Relaxed surfaces of Ta3Se (P4/nmm)

Miller indices refer to the conventional cell with roughly a = 3.3 Å, c = 13.3 Å. A slab's termination, or an adsorbate's site, needn't be the most stable one. Unless it was free, the lattice is the bulk crystal's, which may come from another functional.

A (001) slab (2 Se and 6 Ta atoms), relaxed in r2SCAN+rVV10:
8
Lattice="3.347 0 0 0 3.347 0 0 0 25.4362" pbc="T T F"
Se 2.51 2.51 7.447
Ta 0.837 0.837 8.691
Ta 2.51 2.51 10.311
Ta 0.837 0.837 11.889
Ta 2.51 2.51 13.548
Ta 0.837 0.837 15.125
Ta 2.51 2.51 16.745
Se 0.837 0.837 17.989
